Relaxed surfaces of Th2NiP2 (P63/mmc)

Miller indices refer to the conventional cell with roughly a = 4.0 Å, c = 14.8 Å. A slab's termination, or an adsorbate's site, needn't be the most stable one. Unless it was free, the lattice is the bulk crystal's, which may come from another functional.

A (10-12) slab with P2Th2 beyond the crystal's formula (6 Ni, 14 P and 14 Th atoms), relaxed in r2SCAN:
34
Lattice="4.0252 0 0 0 16.4327 0 0 0 26.1422" pbc="T T F"
P 2.013 2.697 8.005
Th 0 0.587 8.217
P 2.013 14.874 8.187
Th 0 12.859 8.708
P 2.013 10.727 9.009
Th 0 4.088 9.625
Ni 0 10.058 9.922
Ni 2.013 1.82 10.109
Th 2.013 7.929 10.109
P 0 1.387 11.085
Th 2.013 15.512 11.154
P 2.013 5.273 11.352
P 0 13.437 11.436
Th 2.013 11.409 11.879
P 0 9.065 12.009
Th 2.013 2.782 12.949
Ni 2.013 8.612 12.981
Ni 0 0.426 13.161
Th 0 6.256 13.193
P 2.013 16.406 14.133
Th 0 14.061 14.264
P 2.013 12.033 14.706
P 0 3.765 14.79
Th 0 9.958 14.988
P 2.013 7.651 15.057
Th 0 1.109 16.033
Ni 0 7.217 16.033
Ni 2.013 15.412 16.221
Th 2.013 4.949 16.517
P 0 14.744 17.133
Th 2.013 12.611 17.434
Th 2.013 8.45 17.925
P 0 10.596 17.955
P 0 6.341 18.137

A (10-12) slab with P6Th4 beyond the crystal's formula (12 Ni, 30 P and 28 Th atoms), relaxed in r2SCAN:
70
Lattice="8.0505 0 0 0 16.4327 0 0 0 26.1422" pbc="T T F"
P 2.003 2.676 8.003
P 6.05 2.68 8.002
Th 0.001 0.587 8.225
Th 4.026 0.615 8.225
P 2.022 14.899 8.206
P 6.03 14.9 8.197
P 4.019 6.771 8.394
Th 0 12.888 8.699
Th 4.027 12.876 8.694
P 2.001 10.775 9.01
P 6.049 10.777 9.013
Th 4.025 4.223 9.514
Th 0.001 4.038 9.638
Ni 0 10.116 9.906
Th 2.097 7.923 10.02
Th 5.954 7.921 10.019
Ni 4.025 10.161 9.951
Ni 2.015 1.822 10.125
Ni 6.037 1.824 10.12
P 0.001 1.392 11.102
P 4.025 1.368 11.09
Th 2.01 15.517 11.182
Th 6.041 15.515 11.173
P 2.017 5.248 11.364
P 6.036 5.263 11.355
P 0 13.445 11.433
P 4.025 13.451 11.428
Th 2.013 11.42 11.874
Th 6.038 11.419 11.878
P 4.027 9.073 11.994
P 8.049 9.093 11.973
Th 6.04 2.767 12.94
Th 2.009 2.753 12.972
Ni 2.008 8.617 12.967
Ni 6.043 8.625 12.974
Ni 0.005 0.421 13.175
Ni 4.02 0.412 13.168
Th 0.003 6.284 13.17
Th 4.023 6.271 13.202
P 6.036 16.398 14.149
P 2.014 16.378 14.169
Th 0 14.05 14.268
Th 4.025 14.051 14.265
P 2.012 12.026 14.709
P 6.038 12.019 14.714
P 4.027 3.775 14.787
P 8.046 3.79 14.778
P 2.012 7.645 15.041
Th 0.002 9.953 14.96
Th 4.022 9.956 14.969
P 6.038 7.67 15.052
Ni 4.027 7.214 16.022
Ni 8.048 7.215 16.018
Th 4.11 1.116 16.123
Th 7.967 1.114 16.123
Ni 6.038 15.309 16.191
Ni 2.013 15.355 16.236
Th 2.011 4.999 16.504
Th 6.038 4.815 16.628
P 0.012 14.696 17.132
P 4.014 14.693 17.129
Th 2.013 12.583 17.443
Th 6.036 12.594 17.449
P 6.044 2.266 17.749
Th 6.037 8.423 17.917
Th 2.012 8.451 17.917
P 4.033 10.571 17.946
P 8.041 10.571 17.936
P 0.01 6.361 18.139
P 4.013 6.358 18.141

A (10-12) slab with P6Th4 beyond the crystal's formula (12 Ni, 30 P and 28 Th atoms), relaxed in r2SCAN:
70
Lattice="4.0252 0 0 0 32.8654 0 0 0 26.1422" pbc="T T F"
P 2.013 2.574 7.885
Th 0 0.522 8.139
P 2.013 19.241 8.121
P 2.013 31.232 8.157
P 0 6.727 8.335
P 2.013 15.028 8.256
Th 0 17.157 8.312
Th 0 12.993 8.696
Th 0 29.22 8.7
P 2.013 10.889 8.976
P 2.013 27.102 9.039
Th 0 4.184 9.352
Th 2.013 7.922 9.769
Th 0 20.618 9.754
Ni 0 10.284 9.904
Ni 2.013 1.757 10.018
Ni 0 26.462 9.964
Ni 2.013 18.36 10.233
Th 2.013 24.324 10.195
P 0 1.324 10.984
Th 2.013 31.905 11.115
P 2.013 5.219 11.227
Th 2.013 15.587 11.249
P 0 17.893 11.202
P 0 29.844 11.42
P 0 13.501 11.453
P 2.013 21.715 11.523
Th 2.013 11.43 11.838
P 0 9.102 11.9
Th 2.013 27.831 11.898
P 0 25.502 12.069
Th 2.013 2.727 12.835
Ni 2.013 8.595 12.886
Ni 0 0.396 13.082
Th 0 6.255 13.07
Th 2.013 19.215 13.072
Ni 2.013 25.074 13.06
Ni 0 16.875 13.257
Th 0 22.743 13.307
P 2.013 32.834 14.073
P 2.013 16.369 14.242
Th 0 30.505 14.244
Th 0 14.04 14.304
P 0 3.755 14.619
P 2.013 11.969 14.69
P 2.013 28.492 14.722
P 2.013 7.577 14.94
Th 0 9.883 14.893
P 0 20.251 14.916
Th 0 26.431 15.028
P 2.013 24.147 15.158
Th 0 1.147 15.947
Ni 0 7.11 15.91
Ni 0 23.713 16.125
Ni 2.013 15.186 16.238
Ni 2.013 31.874 16.178
Th 2.013 4.852 16.389
Th 0 17.549 16.373
Th 2.013 21.287 16.791
P 0 31.234 17.103
P 0 14.582 17.167
Th 2.013 12.477 17.446
Th 2.013 29.115 17.442
Th 2.013 8.313 17.83
P 2.013 18.743 17.808
P 0 10.442 17.887
P 0 6.229 18.021
Th 2.013 24.948 18.003
P 0 27.103 17.985
P 0 22.896 18.257

A (10-12) slab with P2Th4 beyond the crystal's formula (12 Ni, 26 P and 28 Th atoms), relaxed in r2SCAN:
66
Lattice="8.0505 0 0 0 16.4327 0 0 0 26.1422" pbc="T T F"
P 2.013 2.716 7.999
P 2.012 14.869 8.188
P 6.038 14.865 8.168
Th 0.01 0.545 8.282
Th 4.014 0.544 8.282
Th 0 12.85 8.712
Th 4.025 12.85 8.712
P 2.012 10.723 9.016
P 6.038 10.722 9.019
Th 0 4.065 9.714
Th 4.024 4.065 9.713
Ni 6.038 1.9 9.875
Ni 0 10.051 9.929
Ni 4.025 10.052 9.929
Ni 2.012 1.81 10.09
Th 2.015 7.931 10.119
Th 6.035 7.914 10.11
P 4.031 1.39 11.071
P 8.045 1.389 11.072
Th 6.039 15.525 11.134
Th 2.012 15.515 11.151
P 2.014 5.281 11.357
P 6.036 5.279 11.38
P 4.03 13.432 11.436
P 8.045 13.432 11.436
Th 2.012 11.398 11.889
Th 6.038 11.394 11.89
P 4.026 9.063 12.015
P 8.049 9.06 12.013
Th 2.011 2.773 12.926
Th 6.039 2.777 12.924
Ni 2.016 8.598 12.99
Ni 6.034 8.597 12.996
Ni 4.029 0.44 13.146
Ni 8.047 0.44 13.152
Th 0.002 6.265 13.216
Th 4.024 6.261 13.218
P 2.014 16.411 14.129
P 6.037 16.408 14.128
Th 0 14.072 14.253
Th 4.026 14.076 14.252
P 2.018 12.038 14.706
P 6.033 12.038 14.706
P 4.027 3.759 14.762
P 8.049 3.757 14.785
Th 4.025 9.945 15.008
Th 0.001 9.955 14.991
P 2.018 7.648 15.07
P 6.032 7.648 15.071
Th 4.028 1.124 16.032
Th 8.048 1.107 16.023
Ni 0 7.228 16.052
Ni 2.012 15.42 16.214
Ni 6.039 15.418 16.214
Ni 4.025 7.138 16.267
Th 2.012 4.973 16.429
Th 6.039 4.972 16.429
P 0 14.748 17.127
P 4.025 14.748 17.124
Th 2.013 12.62 17.43
Th 6.038 12.62 17.43
Th 2.003 8.492 17.86
Th 6.049 8.494 17.86
P 0 10.602 17.954
P 4.025 10.606 17.975
P 0 6.322 18.143

A (10-12) slab with P8Th6 beyond the crystal's formula (12 Ni, 32 P and 30 Th atoms), relaxed in r2SCAN:
74
Lattice="8.0505 0 0 0 16.4327 0 0 0 28.6519" pbc="T T F"
Th 8.05 3.937 8.149
P 0 1.324 9.208
P 4.025 1.208 9.272
P 1.957 5.185 9.432
P 6.094 5.189 9.428
P 0.001 13.427 9.445
P 4.024 13.422 9.447
Th 2.031 15.549 9.485
Th 6.019 15.549 9.482
Th 2.009 11.4 9.962
Th 6.041 11.401 9.96
P 0 9.29 10.271
P 4.025 9.285 10.262
Th 2.046 2.674 10.964
Th 6.005 2.674 10.964
Th 4.026 6.373 11.171
Ni 2.015 8.649 11.172
Ni 6.036 8.651 11.17
Ni 0.002 0.372 11.277
Th -0.001 6.381 11.255
Ni 4.024 0.307 11.374
P 2.005 16.305 12.326
P 6.047 16.305 12.32
Th 0 14.028 12.425
Th 4.026 14.029 12.436
P 4.027 3.841 12.68
P 8.049 3.796 12.687
P 2.012 11.959 12.7
P 6.04 11.957 12.697
Th 0 9.92 13.126
Th 4.025 9.919 13.121
P 2.02 7.581 13.217
P 6.031 7.584 13.21
Th 4.033 1.266 14.168
Th 8.044 1.259 14.176
Ni 4.031 7.146 14.234
Ni 8.045 7.161 14.25
Ni 2.007 15.366 14.418
Ni 6.044 15.352 14.402
Th 2.005 4.813 14.484
Th 6.044 4.821 14.476
P 0.007 14.929 15.442
P 4.018 14.931 15.435
Th 2.013 12.594 15.531
Th 6.037 12.592 15.526
P 2.011 2.239 15.971
P 6.04 2.284 15.965
P 4.026 10.554 15.952
P 8.049 10.555 15.955
Th 2.011 8.484 16.216
Th 6.038 8.485 16.227
P 4.033 6.208 16.326
P 8.042 6.207 16.332
Ni 2.013 5.773 17.278
Ni 6.036 5.707 17.375
Th 6.038 16.132 17.397
Ni 0.002 13.862 17.482
Ni 4.023 13.864 17.479
Th 2.012 16.14 17.481
Th 0.033 3.406 17.688
Th 3.992 3.406 17.688
P 2.013 13.227 18.39
P 6.038 13.223 18.381
Th 4.029 11.112 18.69
Th 8.048 11.112 18.692
P 4.081 0.894 19.22
P 7.995 0.891 19.224
Th 0.019 6.964 19.17
Th 4.007 6.963 19.167
P 2.013 9.091 19.205
P 6.037 9.085 19.207
P 6.038 4.756 19.444
P 2.013 4.872 19.38
Th 6.039 2.143 20.503

A (10-12) slab with P2 beyond the crystal's formula (14 Ni, 30 P and 28 Th atoms), relaxed in r2SCAN:
72
Lattice="8.0505 0 0 0 16.4327 0 0 0 28.2467" pbc="T T F"
Ni -0.001 2.935 8.247
P 2.079 2.715 8.97
P 5.973 2.711 8.974
Th 4.025 0.566 9.233
P 2.02 14.853 9.234
P 6.032 14.853 9.242
Th 0.001 0.538 9.268
P 8.045 6.736 9.473
Th 0.001 12.839 9.747
Th 4.025 12.848 9.745
P 6.027 10.749 10.079
P 2.023 10.751 10.081
Th 4.026 4.049 10.676
Th 0.003 4.213 10.678
Ni -0.001 10.147 11.027
Ni 4.025 10.093 10.978
Ni 2.014 1.826 11.098
Ni 6.039 1.819 11.102
Th 1.92 7.909 11.095
Th 6.13 7.909 11.096
P 0.002 1.372 12.112
P 4.025 1.391 12.103
Th 2.019 15.508 12.203
Th 6.033 15.51 12.211
P 2.033 5.281 12.442
P 6.02 5.266 12.446
P 0 13.446 12.474
P 4.026 13.436 12.475
Th 2.011 11.415 12.941
Th 6.039 11.415 12.939
P 0 9.071 13.076
P 4.025 9.092 13.053
Th 6.033 2.745 13.985
Th 2.018 2.764 13.961
Ni 2.018 8.627 14.06
Ni 6.032 8.62 14.061
Ni 4.031 0.417 14.186
Ni 8.045 0.41 14.187
Th 4.031 6.292 14.262
Th 8.045 6.274 14.285
P 2.012 16.4 15.171
P 6.038 16.378 15.193
Th 0.001 14.056 15.305
Th 4.024 14.055 15.308
P 4.043 3.772 15.8
P 8.03 3.757 15.805
P 2.012 12.025 15.772
P 6.037 12.035 15.771
Th 4.03 9.96 16.036
Th 8.045 9.962 16.044
P 6.038 7.647 16.144
P 2.011 7.666 16.135
Ni 4.024 7.218 17.145
Ni 8.049 7.212 17.148
Th 0.093 1.129 17.152
Th 3.933 1.129 17.151
Ni 2.013 15.323 17.22
Ni 6.038 15.377 17.269
Th 2.01 4.825 17.569
Th 6.038 4.988 17.57
P 4.036 14.722 18.168
P 8.04 14.72 18.166
Th 2.011 12.631 18.5
Th 6.038 12.623 18.501
P 2.018 2.301 18.774
Th 2.011 8.5 18.979
Th 6.038 8.472 19.013
P 4.031 10.618 19.005
P 8.043 10.617 19.013
P 4.09 6.326 19.273
P 7.984 6.323 19.277
Ni 2.013 6.103 20

A (10-12) slab with P4Th2 beyond the crystal's formula (6 Ni, 16 P and 14 Th atoms), relaxed in r2SCAN:
36
Lattice="4.0252 0 0 0 16.4327 0 0 0 26.1422" pbc="T T F"
P 2.013 2.659 7.995
Th 0 0.619 8.227
P 2.013 14.934 8.206
P 0 6.731 8.422
Th 0 12.916 8.687
P 2.013 10.829 9.009
Th 0 4.215 9.49
Th 2.013 7.91 9.862
Ni 0 10.249 9.954
Ni 2.013 1.859 10.141
P 0 1.391 11.093
Th 2.013 15.533 11.197
P 2.013 5.242 11.386
P 0 13.473 11.433
Th 2.013 11.427 11.865
P 0 9.113 11.973
Th 2.013 2.72 12.949
Ni 2.013 8.609 12.962
Ni 0 0.429 13.18
Th 0 6.318 13.193
P 2.013 16.357 14.169
Th 0 14.044 14.277
P 2.013 11.998 14.709
P 0 3.796 14.756
Th 0 9.938 14.945
P 2.013 7.647 15.049
Ni 0 7.178 16.001
Ni 2.013 15.221 16.188
Th 0 1.128 16.28
Th 2.013 4.823 16.652
P 0 14.641 17.133
Th 2.013 12.554 17.456
P 2.013 2.307 17.721
Th 2.013 8.418 17.915
P 0 10.536 17.936
P 0 6.379 18.148

A (10-14) slab (6 Ni, 12 P and 12 Th atoms), relaxed in RPBE:
30
Lattice="4.0626 0 0 0 20.4591 0 0 0 22.4299" pbc="T T F"
P 0 6.454 8.096
P 0 10.692 8.327
Th 2.031 8.574 8.396
Th 0 3.386 8.489
P 0 0.528 8.622
Ni 2.031 5.54 8.777
Th 2.031 12.747 8.926
Ni 2.031 15.901 9.043
P 0 14.977 9.272
Th 0 18.173 9.264
P 2.031 4.072 10.569
Th 2.031 0.972 10.667
Th 0 6.307 11.076
Ni 0 13.443 11.083
P 2.031 8.358 11.215
P 2.031 18.588 11.215
Ni 0 3.274 11.347
Th 0 10.409 11.354
Th 2.031 15.744 11.763
P 2.031 12.644 11.861
P 0 1.739 13.158
Th 0 19.002 13.166
Ni 2.031 0.815 13.387
Th 2.031 3.969 13.504
Ni 2.031 11.176 13.653
P 0 16.189 13.808
Th 0 13.33 13.941
Th 2.031 8.143 14.034
P 0 6.025 14.103
P 0 10.262 14.334

A (10-14) slab with N added as an adsorbate (1 N, 12 Ni, 24 P and 24 Th atoms), relaxed in RPBE with the first 34 atoms held:
61
Lattice="8.1252 0 0 0 20.4591 0 0 0 22.4299" pbc="T T F"
P 0 6.454 6.846
P 4.063 6.454 6.846
Th 2.031 8.574 7.146
Th 6.094 8.574 7.146
P 0 10.692 7.077
P 4.063 10.692 7.077
Th 0 3.386 7.239
Th 4.063 3.386 7.239
P 0 0.528 7.372
P 4.063 0.528 7.372
Ni 2.031 5.54 7.527
Ni 6.094 5.54 7.527
Th 2.031 12.747 7.676
Th 6.094 12.747 7.676
Ni 2.031 15.901 7.793
Ni 6.094 15.901 7.793
P 0 14.977 8.022
P 4.063 14.977 8.022
Th 0 18.173 8.014
Th 4.063 18.173 8.014
P 2.031 4.072 9.319
P 6.094 4.072 9.319
Th 2.031 0.972 9.417
Th 6.094 0.972 9.417
Th 0 6.307 9.826
Th 4.063 6.307 9.826
Ni 0 13.443 9.833
Ni 4.063 13.443 9.833
P 2.031 8.358 9.965
P 6.094 8.358 9.965
P 2.031 18.588 9.965
P 6.094 18.588 9.965
Ni 0 3.274 10.097
Ni 4.063 3.274 10.097
Th 4.064 10.402 10.103
Th 8.124 10.402 10.103
Th 2.032 15.72 10.495
Th 6.094 15.744 10.511
P 2.031 12.632 10.607
P 6.094 12.639 10.611
P 0.02 1.756 11.867
P 4.042 1.756 11.869
Ni 6.094 0.906 12.114
Th 0.15 19.021 12.122
Th 3.913 19.021 12.122
Th 6.094 3.979 12.247
Th 2.031 3.954 12.252
Ni 2.031 0.93 12.357
Ni 2.032 11.151 12.394
Ni 6.094 11.159 12.399
P 4.073 16.097 12.553
P 8.114 16.097 12.553
Th 0.004 13.291 12.699
Th 4.058 13.291 12.699
Th 2.031 8.135 12.787
Th 6.094 8.129 12.782
P 0.003 6.023 12.856
P 4.06 6.023 12.856
P 4.066 10.241 13.089
P 8.122 10.241 13.089
N 2.031 19.553 13.054

A (10-14) slab with N added as an adsorbate (1 N, 12 Ni, 24 P and 24 Th atoms), relaxed in RPBE with the first 34 atoms held:
61
Lattice="8.1252 0 0 0 20.4591 0 0 0 22.4299" pbc="T T F"
P 0 6.454 6.846
P 4.063 6.454 6.846
Th 2.031 8.574 7.146
Th 6.094 8.574 7.146
P 0 10.692 7.077
P 4.063 10.692 7.077
Th 0 3.386 7.239
Th 4.063 3.386 7.239
P 0 0.528 7.372
P 4.063 0.528 7.372
Ni 2.031 5.54 7.527
Ni 6.094 5.54 7.527
Th 2.031 12.747 7.676
Th 6.094 12.747 7.676
Ni 2.031 15.901 7.793
Ni 6.094 15.901 7.793
P 0 14.977 8.022
P 4.063 14.977 8.022
Th 0 18.173 8.014
Th 4.063 18.173 8.014
P 2.031 4.072 9.319
P 6.094 4.072 9.319
Th 2.031 0.972 9.417
Th 6.094 0.972 9.417
Th 0 6.307 9.826
Th 4.063 6.307 9.826
Ni 0 13.443 9.833
Ni 4.063 13.443 9.833
P 2.031 8.358 9.965
P 6.094 8.358 9.965
P 2.031 18.588 9.965
P 6.094 18.588 9.965
Ni 0 3.274 10.097
Ni 4.063 3.274 10.097
Th 0.01 10.417 10.133
Th 4.053 10.417 10.132
Th 2.031 15.748 10.485
Th 6.094 15.75 10.485
P 2.031 12.642 10.597
P 6.094 12.664 10.638
P 4.065 1.74 11.909
P 8.124 1.737 11.909
Th 4.065 19.015 11.911
Th 8.123 19.015 11.911
Ni 2.032 0.811 12.13
Ni 6.093 0.809 12.131
Th 2.031 3.956 12.255
Th 6.094 3.96 12.253
Ni 6.094 11.146 12.389
Ni 2.031 11.128 12.535
P 4.076 16.219 12.496
P 8.111 16.219 12.496
Th 2.032 8.132 12.781
Th 6.094 8.092 12.784
P 0.01 5.996 12.859
P 4.052 5.995 12.859
Th 0.114 13.295 12.908
Th 3.949 13.294 12.908
P 4.1 10.192 13.066
P 8.088 10.191 13.066
N 2.031 12.954 13.759

A (10-14) slab (8 Ni, 16 P and 16 Th atoms), relaxed in RPBE:
40
Lattice="4.0626 0 0 0 20.4591 0 0 0 24.9836" pbc="T T F"
P 0 6.477 8.01
Th 2.031 8.606 8.347
Th 0 3.381 8.394
P 0 10.716 8.415
P 0 0.533 8.596
Ni 2.031 5.504 8.647
Ni 2.031 15.914 9.046
Th 2.031 12.763 9.074
Th 0 18.173 9.229
P 0 14.994 9.353
P 2.031 4.031 10.465
Th 2.031 0.958 10.658
Th 0 6.288 10.963
P 2.031 8.349 11.13
Ni 0 13.434 11.168
P 2.031 18.577 11.191
Ni 0 3.259 11.273
Th 0 10.405 11.436
Th 2.031 15.713 11.743
P 2.031 12.649 12.03
P 0 1.647 12.953
Th 0 19.043 13.24
Th 2.031 3.891 13.548
Ni 2.031 11.037 13.711
Ni 2.031 0.862 13.816
P 0 16.178 13.792
P 0 5.947 13.853
Th 2.031 8.008 14.021
Th 0 13.339 14.325
P 0 10.265 14.518
P 2.031 19.761 15.631
Th 2.031 16.582 15.755
Th 0 1.533 15.91
Ni 0 18.842 15.937
Ni 0 8.792 16.337
P 2.031 13.764 16.387
P 2.031 3.58 16.568
Th 0 5.691 16.637
Th 2.031 10.915 16.59
P 2.031 7.82 16.974

A (10-14) slab with O added as an adsorbate (16 Ni, 1 O, 32 P and 32 Th atoms), relaxed in RPBE with the first 40 atoms held:
81
Lattice="8.1252 0 0 0 20.4591 0 0 0 24.9836" pbc="T T F"
P 0 6.477 6.76
P 4.063 6.477 6.76
Th 0 3.381 7.144
Th 4.063 3.381 7.144
Th 2.031 8.606 7.097
Th 6.094 8.606 7.097
P 0 10.716 7.165
P 4.063 10.716 7.165
P 0 0.533 7.346
P 4.063 0.533 7.346
Ni 2.031 5.504 7.397
Ni 6.094 5.504 7.397
Th 2.031 12.763 7.824
Th 6.094 12.763 7.824
Ni 2.031 15.914 7.796
Ni 6.094 15.914 7.796
Th 0 18.173 7.979
Th 4.063 18.173 7.979
P 0 14.994 8.103
P 4.063 14.994 8.103
P 2.031 4.031 9.215
P 6.094 4.031 9.215
Th 2.031 0.958 9.408
Th 6.094 0.958 9.408
Th 0 6.288 9.713
Th 4.063 6.288 9.713
P 2.031 8.349 9.88
P 6.094 8.349 9.88
Ni 0 13.434 9.918
Ni 4.063 13.434 9.918
P 2.031 18.577 9.941
P 6.094 18.577 9.941
Ni 0 3.259 10.023
Ni 4.063 3.259 10.023
Th 0 10.405 10.186
Th 4.063 10.405 10.186
Th 2.031 15.713 10.493
Th 6.094 15.713 10.493
P 2.031 12.649 10.78
P 6.094 12.649 10.78
P 0 1.642 11.701
P 4.063 1.642 11.701
Th 0 19.037 11.988
Th 4.063 19.038 11.989
Th 2.032 3.885 12.295
Th 6.094 3.885 12.295
Ni 2.022 11.024 12.457
Ni 6.104 11.024 12.457
P 0 16.171 12.537
P 4.063 16.181 12.539
Ni 2.031 0.852 12.562
Ni 6.094 0.852 12.562
P 0 5.938 12.6
P 4.063 5.941 12.598
Th 2.018 8.014 12.774
Th 6.107 8.014 12.774
Th 4.063 13.349 13.038
Th 0 13.329 13.052
P 4.063 10.289 13.28
P 0 10.302 13.363
P 2.029 19.745 14.377
P 6.096 19.745 14.377
Th 2.027 16.576 14.5
Th 6.098 16.576 14.5
Th 0 1.512 14.656
Th 4.063 1.509 14.656
Ni 0 18.818 14.684
Ni 4.063 18.825 14.686
Ni 4.063 8.559 14.886
Ni 0 8.732 15.072
P 2.017 13.763 15.067
P 6.108 13.763 15.067
P 2.034 3.541 15.315
P 6.091 3.541 15.315
Th 0 5.644 15.379
Th 4.063 5.636 15.388
Th 2.224 10.879 15.531
Th 5.901 10.879 15.531
P 2.015 7.771 15.721
P 6.11 7.771 15.721
O 4.063 11.04 16.637

A (10-14) slab with O added as an adsorbate (16 Ni, 1 O, 32 P and 32 Th atoms), relaxed in RPBE with the first 40 atoms held:
81
Lattice="8.1252 0 0 0 20.4591 0 0 0 24.9836" pbc="T T F"
P 0 6.477 6.76
P 4.063 6.477 6.76
Th 0 3.381 7.144
Th 4.063 3.381 7.144
Th 2.031 8.606 7.097
Th 6.094 8.606 7.097
P 0 10.716 7.165
P 4.063 10.716 7.165
P 0 0.533 7.346
P 4.063 0.533 7.346
Ni 2.031 5.504 7.397
Ni 6.094 5.504 7.397
Th 2.031 12.763 7.824
Th 6.094 12.763 7.824
Ni 2.031 15.914 7.796
Ni 6.094 15.914 7.796
Th 0 18.173 7.979
Th 4.063 18.173 7.979
P 0 14.994 8.103
P 4.063 14.994 8.103
P 2.031 4.031 9.215
P 6.094 4.031 9.215
Th 2.031 0.958 9.408
Th 6.094 0.958 9.408
Th 0 6.288 9.713
Th 4.063 6.288 9.713
P 2.031 8.349 9.88
P 6.094 8.349 9.88
Ni 0 13.434 9.918
Ni 4.063 13.434 9.918
P 2.031 18.577 9.941
P 6.094 18.577 9.941
Ni 0 3.259 10.023
Ni 4.063 3.259 10.023
Th 0 10.405 10.186
Th 4.063 10.405 10.186
Th 2.031 15.713 10.493
Th 6.094 15.713 10.493
P 2.031 12.649 10.78
P 6.094 12.649 10.78
P 4.063 1.646 11.691
P 0 1.652 11.695
Th 4.063 19.021 11.997
Th 0 19.067 11.998
Th 2.033 3.892 12.294
Th 6.093 3.892 12.294
Ni 2.032 11.024 12.453
Ni 6.093 11.024 12.453
P 0 16.183 12.543
Ni 2.037 0.862 12.553
Ni 6.088 0.862 12.553
P 0 5.943 12.604
P 4.063 5.945 12.603
P 4.063 16.181 12.614
Th 2.032 8.001 12.769
Th 6.094 8 12.769
Th 0 13.308 13.058
Th 4.063 13.343 13.078
P 0 10.253 13.265
P 4.063 10.262 13.269
P 2.032 19.77 14.339
P 6.093 19.769 14.339
Th 4.063 1.538 14.645
Th 1.897 16.586 14.64
Th 6.228 16.586 14.64
Th 0 1.525 14.652
Ni 4.063 18.885 14.683
Ni 0 18.987 14.848
Ni 0 8.777 15.085
Ni 4.063 8.782 15.087
P 2.032 13.715 15.125
P 6.093 13.715 15.125
P 2.028 3.577 15.313
P 6.097 3.577 15.313
Th 2.026 10.894 15.339
Th 6.099 10.894 15.339
Th 0 5.687 15.388
Th 4.063 5.683 15.384
P 2.033 7.807 15.724
P 6.092 7.807 15.724
O 0 17.106 15.68

A (10-14) slab with C added as an adsorbate (1 C, 12 Ni, 24 P and 24 Th atoms), relaxed in RPBE with the first 34 atoms held:
61
Lattice="8.1252 0 0 0 20.4591 0 0 0 22.4299" pbc="T T F"
P 0 6.454 6.846
P 4.063 6.454 6.846
Th 2.031 8.574 7.146
Th 6.094 8.574 7.146
P 0 10.692 7.077
P 4.063 10.692 7.077
Th 0 3.386 7.239
Th 4.063 3.386 7.239
P 0 0.528 7.372
P 4.063 0.528 7.372
Ni 2.031 5.54 7.527
Ni 6.094 5.54 7.527
Th 2.031 12.747 7.676
Th 6.094 12.747 7.676
Ni 2.031 15.901 7.793
Ni 6.094 15.901 7.793
P 0 14.977 8.022
P 4.063 14.977 8.022
Th 0 18.173 8.014
Th 4.063 18.173 8.014
P 2.031 4.072 9.319
P 6.094 4.072 9.319
Th 2.031 0.972 9.417
Th 6.094 0.972 9.417
Th 0 6.307 9.826
Th 4.063 6.307 9.826
Ni 0 13.443 9.833
Ni 4.063 13.443 9.833
P 2.031 8.358 9.965
P 6.094 8.358 9.965
P 2.031 18.588 9.965
P 6.094 18.588 9.965
Ni 0 3.274 10.097
Ni 4.063 3.274 10.097
Th 4.061 10.419 10.113
Th 8.104 10.393 10.087
P 2.004 12.593 10.549
Th 2.086 15.737 10.511
Th 6.181 15.719 10.503
P 6.062 12.655 10.627
P 8.116 1.72 11.886
P 4.045 1.754 11.916
Th 0.042 18.994 11.929
Th 4.096 19.055 11.914
Ni 2.014 0.791 12.135
Ni 6.082 0.811 12.137
Th 2.02 3.962 12.253
Th 6.086 3.964 12.253
Ni 1.992 11.124 12.343
Ni 6.068 11.106 12.365
P 4.349 16.341 12.552
P 0.302 16.056 12.742
Th 2.032 8.122 12.784
Th 6.063 8.126 12.786
Th 8.094 13.185 12.772
Th 3.692 13.54 12.797
P 4.053 6.004 12.858
P 8.112 6.018 12.854
C 1.679 14.807 12.88
P 8.111 10.19 13.068
P 4.035 10.307 13.099

A (10-14) slab with C added as an adsorbate (1 C, 12 Ni, 24 P and 24 Th atoms), relaxed in RPBE with the first 34 atoms held:
61
Lattice="8.1252 0 0 0 20.4591 0 0 0 22.4299" pbc="T T F"
P 0 6.454 6.846
P 4.063 6.454 6.846
Th 2.031 8.574 7.146
Th 6.094 8.574 7.146
P 0 10.692 7.077
P 4.063 10.692 7.077
Th 0 3.386 7.239
Th 4.063 3.386 7.239
P 0 0.528 7.372
P 4.063 0.528 7.372
Ni 2.031 5.54 7.527
Ni 6.094 5.54 7.527
Th 2.031 12.747 7.676
Th 6.094 12.747 7.676
Ni 2.031 15.901 7.793
Ni 6.094 15.901 7.793
P 0 14.977 8.022
P 4.063 14.977 8.022
Th 0 18.173 8.014
Th 4.063 18.173 8.014
P 2.031 4.072 9.319
P 6.094 4.072 9.319
Th 2.031 0.972 9.417
Th 6.094 0.972 9.417
Th 0 6.307 9.826
Th 4.063 6.307 9.826
Ni 0 13.443 9.833
Ni 4.063 13.443 9.833
P 2.031 8.358 9.965
P 6.094 8.358 9.965
P 2.031 18.588 9.965
P 6.094 18.588 9.965
Ni 0 3.274 10.097
Ni 4.063 3.274 10.097
Th 4.079 10.401 10.096
Th 8.109 10.401 10.096
Th 2.031 15.73 10.364
P 2.031 12.586 10.533
Th 6.094 15.705 10.513
P 6.094 12.658 10.65
P 0.005 1.737 11.899
P 4.057 1.737 11.899
Th 0.04 19.04 11.929
Th 4.023 19.04 11.929
Ni 2.031 0.769 12.147
Ni 6.094 0.803 12.134
Th 2.031 3.968 12.249
Th 6.094 3.974 12.252
Ni 6.094 11.127 12.362
Ni 2.031 11.167 12.373
Th 0.182 13.339 12.739
Th 3.88 13.339 12.739
Th 2.031 8.146 12.781
Th 6.094 8.127 12.789
P 0.382 16.175 12.763
P 3.681 16.175 12.763
P 0.005 6.023 12.855
P 4.058 6.023 12.855
C 2.031 15.168 12.888
P 4.073 10.271 13.083
P 8.115 10.271 13.083
